Relaxed surfaces of SiTe2 (Fdd2)

Miller indices refer to the conventional cell with roughly a = 12.9 Å, b = 25.0 Å, c = 7.6 Å. A slab's termination, or an adsorbate's site, needn't be the most stable one. Unless it was free, the lattice is the bulk crystal's, which may come from another functional.

A (110) slab (18 Si and 36 Te atoms), relaxed in r2SCAN+rVV10 with the first 24 atoms held:
54
Lattice="7.6621 0 0 0 14.2353 0 0 0 32.0463" pbc="T T F"
Te 2.608 2.492 12.359
Te 3.252 12.653 12.37
Si 1.79 4.791 12.967
Si 5.621 12.489 13.242
Te 6.439 0.553 13.85
Te 7.083 4.627 13.839
Te 0.693 8.584 14.326
Te 3.468 5.796 14.572
Te 5.168 11.019 15.231
Te 1.553 12.289 15.77
Si 7.536 10.398 15.864
Si 7.614 0 16.023
Si 1.868 7.118 16.023
Si 7.536 3.837 16.182
Te 1.553 1.947 16.276
Te 5.168 3.217 16.816
Te 3.468 8.439 17.475
Te 0.693 5.652 17.72
Te 7.083 9.608 18.208
Te 6.439 13.683 18.196
Si 5.621 1.747 18.804
Si 1.79 9.444 19.079
Te 3.252 1.582 19.676
Te 2.608 11.743 19.687
Te 3.272 7.453 7.825
Si 5.718 6.461 7.93
Te 2.357 2.682 8.184
Te 4.392 11.567 8.538
Te 7.061 8.54 8.742
Te 1.648 0.199 9.133
Si 3.849 13.507 10.043
Te 5.591 1.127 10.094
Si 3.815 2.943 10.204
Si 3.36 6.992 10.239
Si 5.619 10.055 10.158
Te 5.157 5.136 10.443
Te 1.105 6.233 11.021
Te 7.232 11.45 11.56
Te 4.193 8.769 11.805
Te 4.193 5.467 20.241
Te 7.232 2.786 20.487
Te 1.105 8.002 21.025
Te 5.157 9.1 21.603
Si 3.36 7.243 21.807
Si 3.815 11.292 21.842
Si 5.619 4.181 21.888
Si 3.849 0.729 22.003
Te 5.591 13.108 21.952
Te 1.648 14.036 22.914
Te 7.061 5.695 23.305
Te 4.392 2.668 23.509
Te 2.357 11.553 23.862
Si 5.718 7.774 24.116
Te 3.272 6.782 24.221

A (111) slab (12 Si and 24 Te atoms), relaxed in r2SCAN+rVV10 with the first 13 atoms held:
36
Lattice="7.617 0 0 -1.9269 13.0486 0 0 0 26.0014" pbc="T T F"
Te -0.574 11.856 10.533
Te 5.729 7.984 11.077
Te 2.124 9.159 11.522
Te 3.292 12.896 11.8
Te 5.161 3.915 11.873
Si 0.021 4.434 11.924
Te 1.41 2.387 12.466
Si 6.187 7.605 13.536
Te 0.242 5.78 14.059
Te 3.848 7.021 14.248
Te -0.565 9.736 14.553
Te 3.323 0.277 15.086
Te 7.131 0.399 15.118
Te 4.247 7.239 7.677
Te 0.207 8.655 7.847
Si 2.694 8.942 8.015
Te 3.219 11.356 8.147
Te 3.319 2.004 8.682
Te 7.119 1.997 8.687
Te 1.363 5.454 10.045
Si 1.414 1.305 10.179
Si 0.431 7.78 10.188
Si 5.221 1.919 10.339
Si 1.893 11.395 10.329
Te 5.525 3.808 16.246
Te 3.177 9.926 16.344
Si 4.262 5.996 16.543
Si 3.372 12.392 16.481
Si 5.682 9.569 16.66
Si 1.324 0.252 16.878
Si 3.817 2.147 16.986
Te 1.51 2.807 17.654
Te 2.116 5.875 17.669
Te 6.024 7.353 17.78
Te -0.863 11.2 18.275
Te 4.865 0.536 18.647

A (001) slab (18 Si and 36 Te atoms), relaxed in r2SCAN+rVV10 with the first 23 atoms held:
54
Lattice="13.1669 0 0 -6.5835 12.6215 0 0 0 26.2842" pbc="T T F"
Te 4.077 3.092 10.961
Te 2.507 9.529 10.961
Si 1.634 3.476 11.414
Si 4.95 9.146 11.414
Si 0 0 11.492
Te 1.109 5.796 12.233
Te 5.474 6.826 12.233
Te 7.368 3.218 12.877
Te -0.785 9.403 12.877
Te 0.676 1.843 13.093
Te 5.908 10.778 13.093
Si 4.926 2.835 13.33
Si 1.658 9.787 13.33
Si 3.292 6.311 13.408
Te 4.401 0.515 14.148
Te 2.182 12.106 14.148
Te 10.66 3.092 14.792
Te -4.077 9.529 14.792
Te 3.967 4.468 15.008
Te 2.616 8.154 15.008
Si 8.217 3.476 15.245
Si -1.634 9.146 15.245
Si 6.583 0 15.323
Te 10.5 3.068 7.158
Te -3.917 9.553 7.158
Te 7.699 5.736 8.315
Te -1.115 6.885 8.315
Si 8.569 3.425 8.803
Si -1.985 9.197 8.803
Te 0.892 3.269 9.001
Te 5.692 9.352 9.001
Si 11.665 2.735 9.32
Si -5.081 9.887 9.32
Te 7.147 1.639 9.35
Si -3.292 6.311 9.413
Te -0.563 10.982 9.35
Te 11.015 0.506 10.268
Te -4.431 12.115 10.268
Te 10.316 4.273 10.912
Te -3.732 8.349 10.912
Te 7.736 5.854 15.924
Te -1.152 6.767 15.924
Te 7.151 1.905 16.911
Te 0.629 2.286 16.852
Te 5.955 10.335 16.852
Te -0.567 10.716 16.911
Si 11.332 2.725 17.196
Si -3.292 6.311 17.178
Si -4.748 9.897 17.196
Si 0 0 17.737
Te 10.823 0.624 18.502
Te -4.24 11.998 18.502
Te 10.443 4.448 18.781
Te -3.859 8.173 18.781

A (131) slab (18 Si and 36 Te atoms), relaxed in r2SCAN+rVV10 with the first 23 atoms held:
54
Lattice="7.617 0 0 1.8364 16.0617 0 0 0 30.1457" pbc="T T F"
Te 7.566 0.707 11.731
Te 6.996 8.103 12.334
Si 3.739 4.121 12.393
Te 3.187 8.202 12.412
Te 3.96 1.607 12.608
Te 1.262 4.475 12.777
Si 1.304 6.899 13.448
Te 3.915 13.559 13.586
Si 5.112 7.402 13.844
Si 2.243 15.441 13.835
Te 7.52 14.622 14.255
Te 5.128 4.924 14.353
Te 8.843 10.792 14.954
Te 1.271 0.928 15.618
Te 1.32 6.987 15.977
Te 5.071 8.625 16.042
Si 7.978 12.889 16.04
Si 7.548 9.08 16.296
Te 5.639 12.673 16.935
Te 3.232 4.008 17.538
Si 7.593 0.026 17.597
Te 7.041 4.107 17.616
Te 2.033 13.573 17.812
Te 3.437 11.793 7.042
Te 7.205 12.519 7.248
Te 6.131 8.697 7.739
Te 6.073 1.425 8.312
Si 5.459 11.049 8.343
Si 1.441 11.424 8.548
Te 2.023 2.619 9.039
Te 8.535 8.971 9.027
Si 4.511 2.853 9.289
Te 5.13 14.896 9.77
Te 5.028 5.015 10.375
Si 2.273 0.876 10.829
Te 1.473 12.54 10.806
Te 5.391 11.136 10.865
Si 3.885 13.158 11.096
Te 5.116 0.441 18.019
Si 5.162 2.864 18.736
Te 7.83 9.457 18.761
Si 1.321 3.329 19.066
Si 6.179 11.378 19.098
Te 4.669 6.815 19.207
Te 1.276 0.864 19.634
Te 3.971 10.643 20.123
Te 7.28 12.854 20.838
Te 1.261 4.848 21.079
Si 3.709 5.417 21.061
Si 4.989 8.497 21.071
Te 5.006 3.201 21.242
Te 7.185 8.942 22.316
Si 8.067 11.273 22.601
Te 3.813 7.166 22.894
